Relaxed surfaces of Ca2PtO4 (P-62m)

Miller indices refer to the conventional cell with roughly a = 9.4 Å, c = 3.2 Å. A slab's termination, or an adsorbate's site, needn't be the most stable one. Unless it was free, the lattice is the bulk crystal's, which may come from another functional.

A (10-10) slab (12 Ca, 24 O and 6 Pt atoms), relaxed in r2SCAN:
42
Lattice="3.2026 0 0 0 9.5896 0 0 0 30.7193" pbc="T T F"
O 1.601 7.178 7.754
O 0 4.578 8.258
Ca 1.601 3.175 8.399
Pt 0 6.497 8.801
Ca 1.601 9.39 8.77
O 0 1.521 8.905
O 0 8.256 9.806
O 1.601 5.918 9.993
O 1.601 3.027 10.934
Pt 0 1.701 11.038
Ca 0 4.716 11.028
O 1.601 0.492 11.153
Ca 1.601 7.782 11.434
O 1.601 5.577 12.764
O 0 8.114 13.019
O 0 1.809 13.059
Ca 1.601 3.313 13.827
Pt 0 6.27 13.935
Ca 1.601 0.061 13.98
O 0 4.526 14.959
O 1.601 6.825 15.028
O 1.601 2.03 15.692
O 0 9.321 15.76
Ca 1.601 4.856 16.739
Pt 0 1.475 16.785
Ca 1.601 8.107 16.893
O 0 3.319 17.7
O 0 6.604 17.66
O 1.601 0.782 17.955
Ca 1.601 2.987 19.285
O 1.601 5.287 19.567
Pt 0 6.495 19.681
Ca 0 9.511 19.691
O 1.601 7.822 19.785
O 1.601 1.123 20.726
O 0 3.461 20.913
O 0 6.316 21.814
Pt 0 1.702 21.919
Ca 1.601 4.596 21.949
Ca 1.601 7.97 22.32
O 0 9.373 22.462
O 1.601 2.384 22.965
